Relaxed structures from a DFT study of S at the Σ13 (320)[001] symmetric tilt grain boundary in fcc Cu

They can include metastable forms and reference structures, such as a clean host or a free molecule. Learned potentials proposed many of the starting structures, and made any amorphous part.

A periodic cell (Cu150), relaxed in r2SCAN with the first 24 atoms held:
150
Lattice="5.3635 6.4461 0 -5.3635 6.4461 0 0 0 25.2424" pbc="T T T"
Cu -1.787 2.502 0
Cu 1.788 2.502 0
Cu -3.575 6.273 0
Cu 0 6.273 0
Cu 3.576 6.273 0
Cu 0 8.948 0
Cu -1.787 4.928 1.133
Cu 1.788 4.928 1.133
Cu 0 11.374 1.133
Cu 0 1.008 1.271
Cu -1.787 7.453 1.271
Cu 1.788 7.454 1.271
Cu 0 3.432 1.736
Cu -1.787 9.878 1.736
Cu 1.788 9.878 1.736
Cu 0 3.432 23.506
Cu -1.787 9.878 23.506
Cu 1.788 9.878 23.506
Cu 0 1.008 23.971
Cu -1.787 7.453 23.971
Cu 1.788 7.454 23.971
Cu -1.787 4.928 24.109
Cu 1.788 4.928 24.109
Cu 0 11.374 24.109
Cu -3.575 5.912 2.458
Cu 0.001 5.912 2.458
Cu 3.576 5.912 2.458
Cu -3.576 8.405 2.701
Cu 0 8.404 2.701
Cu 3.575 8.404 2.702
Cu -1.787 4.357 3.436
Cu 1.789 4.357 3.435
Cu 0.001 10.803 3.435
Cu 0.001 0.419 3.811
Cu -1.787 6.865 3.811
Cu 1.788 6.865 3.811
Cu 0 2.863 4.258
Cu -1.788 9.309 4.258
Cu 1.788 9.309 4.258
Cu -3.575 5.31 4.893
Cu 0.001 5.31 4.893
Cu 3.576 5.31 4.893
Cu -3.576 7.799 5.223
Cu 0 7.799 5.223
Cu 3.575 7.799 5.223
Cu -1.787 3.797 5.859
Cu 1.788 3.797 5.859
Cu 0.001 10.243 5.859
Cu -1.788 6.245 6.303
Cu 1.788 6.245 6.303
Cu 0 12.691 6.303
Cu 0 2.303 6.688
Cu -1.788 8.75 6.688
Cu 1.788 8.749 6.688
Cu -3.575 4.702 7.408
Cu 0 4.702 7.408
Cu 3.576 4.702 7.408
Cu -3.576 7.197 7.66
Cu -0.001 7.197 7.66
Cu 3.575 7.197 7.66
Cu -1.788 3.233 8.378
Cu 1.788 3.233 8.378
Cu 0 9.679 8.378
Cu -1.787 5.642 8.829
Cu 1.788 5.642 8.829
Cu 0.001 12.088 8.829
Cu 0 1.721 8.996
Cu -1.788 8.167 8.996
Cu 1.788 8.167 8.996
Cu 0.001 4.053 10.113
Cu -3.575 6.721 10.099
Cu 0.001 6.722 10.099
Cu 3.576 6.721 10.099
Cu -1.787 10.499 10.113
Cu 1.789 10.5 10.113
Cu 0.002 1.509 11.255
Cu -1.786 7.955 11.255
Cu 1.789 7.955 11.255
Cu -1.787 5.44 11.371
Cu 1.788 5.44 11.371
Cu 0.001 11.886 11.371
Cu -1.786 2.996 11.816
Cu 1.789 2.996 11.816
Cu 0.002 9.443 11.816
Cu -3.574 6.879 12.559
Cu 0.001 6.879 12.559
Cu 3.577 6.879 12.559
Cu -3.575 4.367 12.826
Cu 0.001 4.367 12.826
Cu 3.577 4.367 12.826
Cu 0.001 1.915 13.562
Cu -1.786 8.361 13.562
Cu 1.789 8.361 13.562
Cu -1.787 5.814 13.925
Cu 1.789 5.814 13.925
Cu 0.001 12.26 13.925
Cu -1.786 3.351 14.4
Cu 1.789 3.351 14.4
Cu 0.001 9.797 14.4
Cu -3.574 7.284 14.994
Cu 0.002 7.284 14.994
Cu 3.577 7.284 14.994
Cu -3.575 4.776 15.386
Cu 0.001 4.776 15.386
Cu 3.576 4.776 15.386
Cu 0.001 2.297 15.978
Cu -1.787 8.743 15.978
Cu 1.789 8.743 15.978
Cu -1.787 6.23 16.427
Cu 1.789 6.23 16.427
Cu 0.001 12.676 16.427
Cu -1.787 3.736 16.902
Cu 1.788 3.736 16.902
Cu 0.001 10.182 16.902
Cu -3.575 7.688 17.464
Cu 0.001 7.688 17.464
Cu 3.577 7.688 17.464
Cu -3.575 5.181 17.885
Cu 0 5.181 17.885
Cu 3.576 5.181 17.885
Cu 0.001 2.688 18.446
Cu -1.787 9.134 18.446
Cu 1.789 9.134 18.446
Cu 0 0.192 18.922
Cu -1.788 6.638 18.921
Cu 1.788 6.638 18.921
Cu -1.787 4.127 19.373
Cu 1.788 4.127 19.373
Cu 0 10.573 19.373
Cu -3.575 8.092 19.961
Cu 0 8.092 19.961
Cu 3.576 8.092 19.96
Cu -3.576 5.585 20.357
Cu 0 5.585 20.357
Cu 3.576 5.585 20.357
Cu 0 3.073 20.943
Cu -1.788 9.519 20.943
Cu 1.788 9.519 20.942
Cu 0 0.609 21.423
Cu -1.788 7.055 21.423
Cu 1.788 7.055 21.423
Cu -1.788 4.51 21.794
Cu 1.788 4.51 21.794
Cu 0 10.956 21.794
Cu -3.575 8.504 22.516
Cu 0 8.504 22.515
Cu 3.576 8.504 22.515
Cu -3.576 5.994 22.795
Cu 0 5.994 22.795
Cu 3.575 5.994 22.795

A periodic cell (Cu149S), relaxed in r2SCAN with the first 24 atoms held:
150
Lattice="5.3635 6.4461 0 -5.3635 6.4461 0 0 0 25.2424" pbc="T T T"
Cu -1.787 2.502 0
Cu 1.788 2.502 0
Cu -3.575 6.273 0
Cu 0 6.273 0
Cu 3.576 6.273 0
Cu 0 8.948 0
Cu -1.787 4.928 1.133
Cu 1.788 4.928 1.133
Cu 0 11.374 1.133
Cu 0 1.008 1.271
Cu -1.787 7.453 1.271
Cu 1.788 7.454 1.271
Cu 0 3.432 1.736
Cu -1.787 9.878 1.736
Cu 1.788 9.878 1.736
Cu 0 3.432 23.506
Cu -1.787 9.878 23.506
Cu 1.788 9.878 23.506
Cu 0 1.008 23.971
Cu -1.787 7.453 23.971
Cu 1.788 7.454 23.971
Cu -1.787 4.928 24.109
Cu 1.788 4.928 24.109
Cu 0 11.374 24.109
Cu -3.576 5.952 2.443
Cu 0.001 5.951 2.445
Cu 3.575 5.952 2.446
Cu -3.576 8.45 2.709
Cu -0.001 8.448 2.709
Cu 3.576 8.448 2.71
Cu -1.784 4.423 3.431
Cu 1.789 4.425 3.433
Cu -0.002 10.869 3.43
Cu 0 0.505 3.807
Cu -1.788 6.952 3.805
Cu 1.787 6.952 3.808
Cu 0.002 2.954 4.273
Cu -1.79 9.4 4.272
Cu 1.788 9.402 4.269
Cu -3.573 5.436 4.863
Cu 0.003 5.438 4.873
Cu 3.575 5.437 4.873
Cu -3.577 7.929 5.247
Cu -0.003 7.933 5.247
Cu 3.577 7.932 5.247
Cu -1.782 3.942 5.839
Cu 1.785 3.941 5.844
Cu -0.004 10.388 5.835
Cu -1.786 6.429 6.291
Cu 1.789 6.432 6.297
Cu 0.001 12.874 6.295
Cu 0.002 2.467 6.748
Cu -1.794 8.915 6.745
Cu 1.788 8.914 6.736
Cu -3.577 4.93 7.312
Cu 0.005 4.93 7.344
Cu 3.568 4.926 7.338
Cu -3.571 7.419 7.721
Cu -0.004 7.421 7.719
Cu 3.58 7.415 7.719
Cu -1.777 3.454 8.296
Cu 1.785 3.454 8.32
Cu -0.004 9.903 8.291
Cu -1.786 5.908 8.781
Cu 1.785 5.905 8.789
Cu -0.007 12.348 8.783
Cu 0.013 1.978 9.163
Cu -1.787 8.435 9.168
Cu 1.797 8.429 9.151
Cu -3.559 4.432 9.787
Cu 0.006 4.411 9.889
Cu 3.558 4.42 9.875
Cu -3.581 6.907 10.162
Cu 0.003 6.9 10.152
Cu 3.576 6.902 10.162
Cu -1.768 2.976 10.783
Cu -0.031 9.416 10.764
Cu 1.79 2.977 10.869
Cu -1.785 5.415 11.32
Cu 1.789 5.403 11.345
Cu 0.005 11.869 11.318
Cu -0.018 1.491 11.485
Cu -1.785 7.918 11.48
Cu 1.786 7.905 11.471
Cu -0.019 3.892 12.623
Cu -0.012 6.538 12.621
Cu 3.575 6.577 12.622
Cu -3.57 6.669 12.622
S 1.226 10.089 12.621
Cu -1.875 10.338 12.619
Cu -0.017 1.491 13.76
Cu -1.784 7.92 13.761
Cu 1.787 7.909 13.77
Cu -1.784 5.418 13.925
Cu 1.788 5.405 13.898
Cu 0.004 11.871 13.927
Cu 1.79 2.978 14.374
Cu -1.766 2.98 14.46
Cu -0.031 9.418 14.479
Cu -3.579 6.909 15.083
Cu 0.004 6.904 15.091
Cu 3.575 6.904 15.081
Cu 0.007 4.413 15.355
Cu 3.557 4.421 15.366
Cu -3.558 4.434 15.457
Cu 0.013 1.98 16.081
Cu -1.786 8.436 16.074
Cu 1.798 8.431 16.09
Cu -1.785 5.909 16.462
Cu 1.784 5.907 16.455
Cu -0.007 12.35 16.46
Cu -1.778 3.456 16.947
Cu 1.785 3.455 16.923
Cu -0.004 9.905 16.952
Cu -3.57 7.42 17.522
Cu -0.001 7.422 17.525
Cu 3.58 7.418 17.524
Cu -3.576 4.932 17.93
Cu 0.004 4.93 17.9
Cu 3.566 4.927 17.904
Cu 0.003 2.468 18.495
Cu -1.794 8.916 18.498
Cu 1.788 8.916 18.505
Cu 1.789 6.434 18.947
Cu 0.001 12.875 18.948
Cu -1.785 6.43 18.951
Cu -1.781 3.943 19.403
Cu 1.784 3.941 19.399
Cu -0.006 10.39 19.406
Cu -3.576 7.931 19.997
Cu -0.002 7.934 19.996
Cu 3.579 7.934 19.996
Cu -3.574 5.437 20.379
Cu 0.003 5.439 20.37
Cu 3.574 5.439 20.37
Cu 0.003 2.955 20.97
Cu -1.79 9.401 20.97
Cu 1.789 9.403 20.972
Cu 0 0.506 21.436
Cu -1.788 6.953 21.436
Cu 1.788 6.953 21.435
Cu -1.784 4.424 21.811
Cu 1.789 4.425 21.81
Cu -0.002 10.872 21.811
Cu -3.575 8.449 22.534
Cu 0.001 8.45 22.532
Cu 3.576 8.449 22.533
Cu -3.575 5.951 22.799
Cu 0.001 5.952 22.797
Cu 3.574 5.952 22.797

A slab (Cu150S), relaxed in r2SCAN with the first 24 atoms held:
151
Lattice="5.3635 6.4461 0 -5.3635 6.4461 0 0 0 37.28" pbc="T T F"
Cu 0.001 3.443 16.398
Cu -1.787 9.889 16.398
Cu 1.788 9.889 16.398
Cu 0.001 1.024 16.873
Cu -1.787 7.47 16.873
Cu 1.788 7.47 16.873
Cu -1.787 4.942 17.011
Cu 1.788 4.942 17.011
Cu 0.001 11.388 17.011
Cu -1.787 2.52 18.138
Cu 1.788 2.519 18.138
Cu -3.575 6.287 18.144
Cu 0.001 6.287 18.144
Cu 3.576 6.287 18.144
Cu 0.001 8.966 18.138
Cu -1.787 4.937 19.281
Cu 1.788 4.937 19.281
Cu 0.001 11.383 19.281
Cu 0.001 1.023 19.424
Cu -1.787 7.469 19.424
Cu 1.788 7.469 19.424
Cu 0.001 3.444 19.907
Cu -1.787 9.89 19.907
Cu 1.788 9.89 19.907
S -1.785 10.286 6.04
Cu -0.056 1.48 6.504
Cu 1.849 7.927 6.504
Cu -1.786 7.955 6.453
Cu -1.785 5.513 6.931
Cu 1.877 5.455 6.868
Cu -0.085 11.901 6.868
Cu 1.761 2.971 7.325
Cu 0.031 9.417 7.326
Cu -1.785 3.021 7.362
Cu -3.612 6.917 7.79
Cu 0.041 6.917 7.789
Cu 3.578 6.983 7.897
Cu -3.588 4.468 8.273
Cu 0.017 4.469 8.274
Cu 3.578 4.457 8.388
Cu 0.023 2.019 8.852
Cu -1.786 8.395 8.878
Cu 1.77 8.465 8.852
Cu -1.786 5.954 9.33
Cu 1.781 5.958 9.339
Cu 0.01 12.404 9.339
Cu -1.786 3.486 9.819
Cu 1.785 3.469 9.826
Cu 0.007 9.914 9.826
Cu -3.579 7.446 10.343
Cu 0.007 7.445 10.343
Cu 3.577 7.46 10.352
Cu -3.57 4.963 10.795
Cu -0.002 4.963 10.794
Cu 3.577 4.962 10.801
Cu -0.004 2.484 11.336
Cu -1.786 8.936 11.333
Cu 1.794 8.93 11.337
Cu 0.003 0.015 11.823
Cu -1.786 6.461 11.812
Cu 1.788 6.46 11.823
Cu -1.787 3.962 12.285
Cu 1.781 3.965 12.283
Cu 0.01 10.411 12.283
Cu -3.574 7.953 12.848
Cu 0 7.953 12.848
Cu 3.577 7.947 12.858
Cu -3.57 5.463 13.26
Cu -0.002 5.464 13.26
Cu 3.577 5.461 13.255
Cu 0 2.97 13.836
Cu -1.787 9.424 13.83
Cu 1.79 9.417 13.836
Cu 0.004 0.526 14.323
Cu -1.787 6.974 14.317
Cu 1.785 6.973 14.322
Cu -1.787 4.441 14.704
Cu 1.788 4.443 14.701
Cu 0.002 10.889 14.702
Cu -3.573 8.465 15.407
Cu -0.001 8.465 15.409
Cu 3.576 8.462 15.412
Cu -3.573 5.968 15.693
Cu -0.001 5.968 15.693
Cu 3.576 5.967 15.688
Cu -3.575 5.969 20.595
Cu 0 5.969 20.596
Cu 3.576 5.969 20.596
Cu -3.575 8.465 20.884
Cu 0 8.465 20.884
Cu 3.576 8.465 20.882
Cu -1.786 4.444 21.593
Cu 1.789 4.445 21.594
Cu 0.001 10.89 21.594
Cu 0.001 0.53 21.972
Cu -1.787 6.976 21.973
Cu 1.788 6.976 21.972
Cu 0.001 2.976 22.46
Cu -1.787 9.423 22.46
Cu 1.789 9.422 22.46
Cu -3.574 5.467 23.028
Cu 0.001 5.467 23.028
Cu 3.577 5.467 23.028
Cu -3.574 7.957 23.444
Cu 0.001 7.957 23.444
Cu 3.577 7.956 23.443
Cu -1.786 3.97 24.017
Cu 1.789 3.97 24.017
Cu 0.001 10.416 24.017
Cu 0.001 0.02 24.469
Cu -1.787 6.467 24.47
Cu 1.789 6.466 24.469
Cu 0.001 2.493 24.96
Cu -1.787 8.94 24.961
Cu 1.789 8.939 24.96
Cu -3.574 4.972 25.487
Cu 0.001 4.972 25.487
Cu 3.577 4.972 25.487
Cu -3.574 7.461 25.947
Cu 0.002 7.461 25.946
Cu 3.577 7.461 25.946
Cu -1.787 3.485 26.483
Cu 1.789 3.485 26.483
Cu 0.002 9.931 26.483
Cu -1.786 5.97 26.954
Cu 1.79 5.97 26.954
Cu 0.002 12.416 26.954
Cu 0.002 2.012 27.443
Cu -1.786 8.458 27.443
Cu 1.79 8.458 27.443
Cu -3.574 4.483 27.951
Cu 0.002 4.483 27.95
Cu 3.578 4.483 27.95
Cu -3.574 6.98 28.417
Cu 0.002 6.98 28.416
Cu 3.578 6.98 28.417
Cu -1.785 2.984 29
Cu 1.79 2.983 29
Cu 0.002 9.429 29
Cu -1.786 5.469 29.465
Cu 1.79 5.469 29.464
Cu 0.002 11.915 29.465
Cu 0.002 1.517 29.917
Cu -1.786 7.963 29.916
Cu 1.79 7.963 29.916
Cu 0.003 3.999 30.353
Cu -1.785 10.445 30.353
Cu 1.79 10.445 30.353
Cu -3.574 6.478 30.773
Cu 0.002 6.478 30.772
Cu 3.578 6.478 30.773

A slab (Cu150S), relaxed in r2SCAN with the first 24 atoms held:
151
Lattice="5.3635 6.4461 0 -5.3635 6.4461 0 0 0 37.28" pbc="T T F"
Cu 0.001 3.443 16.398
Cu -1.787 9.889 16.398
Cu 1.788 9.889 16.398
Cu 0.001 1.024 16.873
Cu -1.787 7.47 16.873
Cu 1.788 7.47 16.873
Cu -1.787 4.942 17.011
Cu 1.788 4.942 17.011
Cu 0.001 11.388 17.011
Cu -1.787 2.52 18.138
Cu 1.788 2.519 18.138
Cu -3.575 6.287 18.144
Cu 0.001 6.287 18.144
Cu 3.576 6.287 18.144
Cu 0.001 8.966 18.138
Cu -1.787 4.937 19.281
Cu 1.788 4.937 19.281
Cu 0.001 11.383 19.281
Cu 0.001 1.023 19.424
Cu -1.787 7.469 19.424
Cu 1.788 7.469 19.424
Cu 0.001 3.444 19.907
Cu -1.787 9.89 19.907
Cu 1.788 9.89 19.907
S 3.58 6.607 5.619
Cu -0.074 1.508 6.454
Cu -1.785 7.941 6.515
Cu 1.868 7.953 6.454
Cu 1.903 5.442 6.86
Cu -1.785 5.499 6.936
Cu -0.11 11.888 6.86
Cu 1.759 2.944 7.348
Cu 0.035 9.39 7.348
Cu -1.786 3.056 7.411
Cu -3.613 6.937 7.802
Cu 0.043 6.937 7.801
Cu 3.578 6.974 7.984
Cu -3.626 4.477 8.234
Cu 0.055 4.476 8.233
Cu 3.579 4.397 8.333
Cu 0.014 2.013 8.871
Cu -1.785 8.423 8.863
Cu 1.779 8.459 8.871
Cu 1.777 5.948 9.34
Cu -1.785 5.951 9.33
Cu 0.016 12.394 9.34
Cu -1.786 3.491 9.821
Cu 1.791 3.483 9.829
Cu 0.001 9.929 9.829
Cu -3.568 7.443 10.348
Cu -0.003 7.442 10.348
Cu 3.577 7.453 10.374
Cu -3.569 4.957 10.793
Cu -0.003 4.957 10.792
Cu 3.577 4.975 10.805
Cu 0.007 2.489 11.335
Cu -1.786 8.932 11.328
Cu 1.784 8.935 11.335
Cu 0.011 0.013 11.827
Cu -1.787 6.454 11.821
Cu 1.78 6.459 11.827
Cu -1.786 3.958 12.283
Cu 1.792 3.966 12.284
Cu -0.001 10.413 12.284
Cu -3.57 7.951 12.853
Cu -0.003 7.952 12.853
Cu 3.577 7.954 12.854
Cu -3.571 5.458 13.259
Cu -0.001 5.458 13.259
Cu 3.577 5.466 13.262
Cu 0.006 2.972 13.836
Cu -1.787 9.419 13.835
Cu 1.785 9.418 13.836
Cu 0.002 0.527 14.32
Cu -1.787 6.972 14.32
Cu 1.788 6.973 14.32
Cu -1.786 4.437 14.703
Cu 1.791 4.442 14.703
Cu 0.001 10.888 14.704
Cu -3.575 8.464 15.413
Cu 0 8.463 15.413
Cu 3.576 8.464 15.409
Cu -3.574 5.967 15.691
Cu 0 5.967 15.691
Cu 3.576 5.969 15.693
Cu -3.575 5.968 20.596
Cu 0 5.968 20.596
Cu 3.577 5.968 20.596
Cu -3.575 8.462 20.883
Cu 0.001 8.462 20.884
Cu 3.576 8.463 20.884
Cu -1.787 4.442 21.593
Cu 1.789 4.441 21.593
Cu 0.001 10.887 21.592
Cu 0.001 0.526 21.972
Cu -1.787 6.972 21.972
Cu 1.789 6.972 21.972
Cu 0.002 2.972 22.46
Cu -1.787 9.418 22.46
Cu 1.789 9.418 22.46
Cu -3.575 5.462 23.028
Cu 0.001 5.462 23.028
Cu 3.577 5.462 23.027
Cu -3.574 7.951 23.443
Cu 0.001 7.951 23.444
Cu 3.577 7.951 23.444
Cu -1.786 3.963 24.015
Cu 1.789 3.964 24.016
Cu 0.001 10.41 24.015
Cu 0.001 0.013 24.469
Cu -1.787 6.459 24.468
Cu 1.789 6.459 24.469
Cu 0.001 2.486 24.959
Cu -1.787 8.932 24.96
Cu 1.789 8.932 24.959
Cu -3.574 4.964 25.486
Cu 0.001 4.964 25.486
Cu 3.577 4.964 25.486
Cu -3.574 7.452 25.945
Cu 0.001 7.452 25.945
Cu 3.577 7.452 25.946
Cu -1.786 3.476 26.482
Cu 1.789 3.476 26.482
Cu 0.001 9.922 26.482
Cu -1.786 5.961 26.953
Cu 1.79 5.961 26.953
Cu 0.002 12.407 26.953
Cu 0.002 2.002 27.442
Cu -1.786 8.448 27.442
Cu 1.79 8.449 27.442
Cu -3.573 4.473 27.949
Cu 0.002 4.473 27.949
Cu 3.578 4.473 27.949
Cu -3.574 6.97 28.415
Cu 0.002 6.97 28.415
Cu 3.578 6.97 28.415
Cu -1.785 2.973 28.999
Cu 1.79 2.973 28.999
Cu 0.003 9.419 28.999
Cu -1.785 5.459 29.463
Cu 1.79 5.458 29.463
Cu 0.002 11.905 29.463
Cu 0.002 1.506 29.916
Cu -1.785 7.952 29.915
Cu 1.791 7.952 29.915
Cu 0.003 3.988 30.352
Cu -1.785 10.434 30.352
Cu 1.791 10.434 30.351
Cu -3.573 6.468 30.771
Cu 0.003 6.467 30.771
Cu 3.578 6.466 30.772

A slab (Cu150S), relaxed in r2SCAN with the first 24 atoms held:
151
Lattice="5.3635 6.4461 0 -5.3635 6.4461 0 0 0 37.28" pbc="T T F"
Cu 0.001 3.443 16.398
Cu -1.787 9.889 16.398
Cu 1.788 9.889 16.398
Cu 0.001 1.024 16.873
Cu -1.787 7.47 16.873
Cu 1.788 7.47 16.873
Cu -1.787 4.942 17.011
Cu 1.788 4.942 17.011
Cu 0.001 11.388 17.011
Cu -1.787 2.52 18.138
Cu 1.788 2.519 18.138
Cu -3.575 6.287 18.144
Cu 0.001 6.287 18.144
Cu 3.576 6.287 18.144
Cu 0.001 8.966 18.138
Cu -1.787 4.937 19.281
Cu 1.788 4.937 19.281
Cu 0.001 11.383 19.281
Cu 0.001 1.023 19.424
Cu -1.787 7.469 19.424
Cu 1.788 7.469 19.424
Cu 0.001 3.444 19.907
Cu -1.787 9.89 19.907
Cu 1.788 9.89 19.907
S -3.573 8.289 5.377
Cu -0.087 1.432 6.423
Cu -1.697 7.878 6.423
Cu 1.79 7.961 6.518
Cu 1.789 5.514 6.947
Cu -1.75 5.433 6.954
Cu -0.034 11.88 6.954
Cu 1.789 3.041 7.289
Cu -1.791 2.973 7.391
Cu 0.007 9.42 7.391
Cu -3.574 6.928 7.807
Cu 0.007 6.949 7.846
Cu 3.572 6.949 7.846
Cu -3.574 4.453 8.292
Cu 0.014 4.458 8.314
Cu 3.565 4.458 8.315
Cu 0.006 1.994 8.843
Cu -1.79 8.44 8.842
Cu 1.789 8.447 8.89
Cu -1.789 5.964 9.339
Cu 0.005 12.41 9.34
Cu 1.789 5.958 9.362
Cu -1.78 3.482 9.836
Cu 1.789 3.471 9.789
Cu -0.006 9.928 9.835
Cu -3.575 7.443 10.327
Cu -0.004 7.446 10.359
Cu 3.582 7.446 10.359
Cu -3.575 4.959 10.802
Cu -0.002 4.965 10.808
Cu 3.579 4.965 10.809
Cu 0.009 2.482 11.328
Cu -1.795 8.928 11.327
Cu 1.789 8.933 11.338
Cu 0.006 0.01 11.824
Cu -1.792 6.456 11.824
Cu 1.789 6.458 11.831
Cu -1.784 3.961 12.287
Cu 1.789 3.965 12.27
Cu -0.002 10.408 12.287
Cu -3.575 7.947 12.845
Cu -0.002 7.952 12.851
Cu 3.579 7.951 12.852
Cu -3.575 5.458 13.265
Cu 0.001 5.462 13.267
Cu 3.577 5.462 13.267
Cu 0.005 2.973 13.83
Cu -1.791 9.419 13.83
Cu 1.789 9.417 13.835
Cu 0.001 0.526 14.319
Cu -1.787 6.972 14.319
Cu 1.788 6.972 14.322
Cu -1.786 4.439 14.704
Cu 1.789 4.439 14.702
Cu 0 10.885 14.704
Cu -3.575 8.463 15.406
Cu -0.001 8.464 15.411
Cu 3.578 8.463 15.411
Cu -3.575 5.968 15.694
Cu 0 5.968 15.695
Cu 3.576 5.968 15.695
Cu -3.575 5.968 20.597
Cu 0.001 5.968 20.596
Cu 3.576 5.968 20.596
Cu -3.575 8.463 20.883
Cu 0.001 8.463 20.883
Cu 3.576 8.463 20.883
Cu -1.786 4.441 21.593
Cu 1.789 4.442 21.594
Cu 0.001 10.888 21.593
Cu 0.001 0.526 21.971
Cu -1.786 6.972 21.971
Cu 1.789 6.973 21.972
Cu 0.002 2.972 22.46
Cu -1.787 9.418 22.46
Cu 1.789 9.418 22.46
Cu -3.574 5.461 23.027
Cu 0.002 5.462 23.027
Cu 3.577 5.462 23.027
Cu -3.574 7.95 23.443
Cu 0.001 7.951 23.443
Cu 3.577 7.951 23.443
Cu -1.786 3.963 24.015
Cu 1.79 3.963 24.016
Cu 0.001 10.409 24.016
Cu 0.002 0.012 24.468
Cu -1.787 6.458 24.468
Cu 1.789 6.459 24.469
Cu 0.002 2.485 24.96
Cu -1.787 8.931 24.96
Cu 1.789 8.931 24.959
Cu -3.574 4.962 25.486
Cu 0.001 4.963 25.486
Cu 3.577 4.963 25.486
Cu -3.574 7.451 25.945
Cu 0.001 7.451 25.945
Cu 3.578 7.451 25.945
Cu -1.786 3.475 26.482
Cu 1.79 3.475 26.483
Cu 0.001 9.921 26.482
Cu -1.786 5.959 26.952
Cu 1.79 5.96 26.952
Cu 0.002 12.406 26.952
Cu 0.002 2.001 27.442
Cu -1.786 8.447 27.442
Cu 1.79 8.447 27.441
Cu -3.573 4.471 27.949
Cu 0.002 4.472 27.949
Cu 3.578 4.471 27.949
Cu -3.573 6.969 28.416
Cu 0.002 6.968 28.415
Cu 3.578 6.969 28.415
Cu -1.785 2.972 28.998
Cu 1.791 2.972 29
Cu 0.002 9.417 28.998
Cu -1.785 5.457 29.463
Cu 1.791 5.457 29.463
Cu 0.003 11.903 29.463
Cu 0.002 1.505 29.916
Cu -1.785 7.951 29.916
Cu 1.791 7.951 29.914
Cu 0.003 3.987 30.351
Cu -1.785 10.433 30.352
Cu 1.79 10.433 30.351
Cu -3.574 6.465 30.771
Cu 0.003 6.466 30.77
Cu 3.578 6.465 30.771
